Relaxed structures from a DFT study of the aqueous cleavage of the Al-O bond of Al(OH)2(H2O)-OSi(OH)3 (a cluster model of a silicate of Al) by NH3; 3 further explicit waters

They can include metastable forms and fragments. Learned potentials proposed many of the starting structures.

The reactants' complex (1 Al, 16 H, 1 N, 10 O and 1 Si atoms, singlet), relaxed in B3LYP-D4 in a continuum of water:
29
pbc="F F F"
O -0.532 -3.468 -1.2
Si -0.209 -2.007 -0.504
O 1.429 -1.787 -0.504
O -0.725 -2.218 1.036
O -0.937 -0.792 -1.247
Al -1.348 0.904 -1.354
O 0.146 1.789 -0.938
O -2.623 1.148 -0.144
O -1.816 1.412 -2.966
N 0.756 1.229 1.758
O 2.52 -1.013 1.901
O -1.807 0.032 2.113
O 2.327 0.43 -1.692
H -0.113 -3.656 -2.052
H 1.78 -1 -1.01
H -1.135 -1.435 1.483
H 0.166 2.739 -1.115
H -3.016 2.029 -0.074
H 3.461 -0.839 1.75
H -2.685 1.139 -3.29
H 1.48 0.482 1.839
H 1.037 2.048 2.304
H 0.618 1.497 0.754
H -0.15 0.862 2.112
H 2.189 -1.39 1.051
H -2.485 -0.009 2.804
H -2.222 0.488 1.322
H 2.355 0.383 -2.66
H 1.54 1.004 -1.478

The products' complex (1 Al, 16 H, 1 N, 10 O and 1 Si atoms, singlet), relaxed in B3LYP-D4 in a continuum of water:
29
pbc="F F F"
O 0.205 -2.61 -1.502
Si 1.574 -1.886 -0.99
O 2.112 -0.696 -1.964
O 2.769 -3.012 -1.029
O 1.284 -1.318 0.523
Al -2.199 0.199 -0.34
O -1.239 1.68 -0.331
O -3.877 0.605 -0.11
O -1.839 -0.937 -1.63
N -1.503 -0.788 1.178
O 1.364 1.745 -1.206
O 2.234 1.042 1.388
O -0.117 2.16 2.124
H -0.602 -2.018 -1.563
H 1.812 0.235 -1.753
H 2.599 -3.875 -0.625
H -1.667 2.485 -0.656
H -4.545 -0.071 -0.287
H -1.569 -0.265 2.057
H -2.051 -0.704 -2.544
H -1.996 -1.675 1.326
H 1.738 -0.498 0.853
H -0.501 -1.022 1.04
H 0.41 1.714 -0.944
H 1.838 1.696 -0.351
H 2.962 1.155 2.018
H 1.438 1.482 1.789
H -0.074 3.114 2.287
H -0.558 2.064 1.242

An intermediate (1 Al, 16 H, 1 N, 10 O and 1 Si atoms, singlet), relaxed in B3LYP-D4 in a continuum of water:
29
pbc="F F F"
O -0.74 1.024 -1.721
Si -0.246 -0.517 -2.03
O 1.121 -0.549 -2.936
O -1.47 -1.097 -2.96
O -0.051 -1.341 -0.664
Al 0.738 -1.483 0.874
O 0.568 2.105 0.367
O 1.262 -3.082 1.32
O 1.961 -0.209 0.955
N -0.599 -1.099 2.226
O 3.303 -0.026 -1.402
O -1.733 1.578 1.831
O -3.187 1.249 -0.458
H -0.234 1.49 -0.996
H 1.964 -0.368 -2.443
H -1.368 -1.979 -3.348
H 1.15 1.351 0.628
H 1.943 -3.514 0.787
H 2.541 -0.175 1.729
H -0.194 2.044 0.985
H -2.369 1.524 1.074
H -1.378 -1.766 2.192
H -0.216 -1.157 3.175
H 2.881 -0.056 -0.503
H 3.593 0.891 -1.516
H -1.014 -0.154 2.129
H -2.17 2.108 2.514
H -2.377 1.195 -1.02
H -3.679 2.013 -0.793

An intermediate (1 Al, 16 H, 1 N, 10 O and 1 Si atoms, singlet), relaxed in B3LYP-D4 in a continuum of water:
29
pbc="F F F"
O 1.598 -3.43 0.545
Si 0.835 -2.409 -0.482
O -0.576 -3.023 -0.997
O 1.944 -2.13 -1.636
O 0.44 -0.968 0.258
Al -1.156 0.313 0.159
O -0.187 1.265 -1
O -0.984 0.622 1.911
O -2.129 -1.066 -0.418
N -2.725 1.625 0.105
O 1.54 0.257 -2.736
O 2.462 0.4 1.14
O 0.988 2.446 2.161
H 1.072 -3.867 1.231
H -1.333 -2.365 -0.857
H 1.834 -1.267 -2.129
H -0.548 2.107 -1.306
H -0.522 -0.073 2.4
H -3.124 1.755 -0.829
H -3.031 -0.923 -0.729
H -3.495 1.322 0.709
H 1.239 -0.44 0.607
H -2.455 2.557 0.436
H 0.869 0.658 -2.104
H 1.092 0.216 -3.594
H 2.992 0.72 0.394
H 2.04 1.21 1.53
H 1.129 2.641 3.1
H 0.191 1.847 2.131
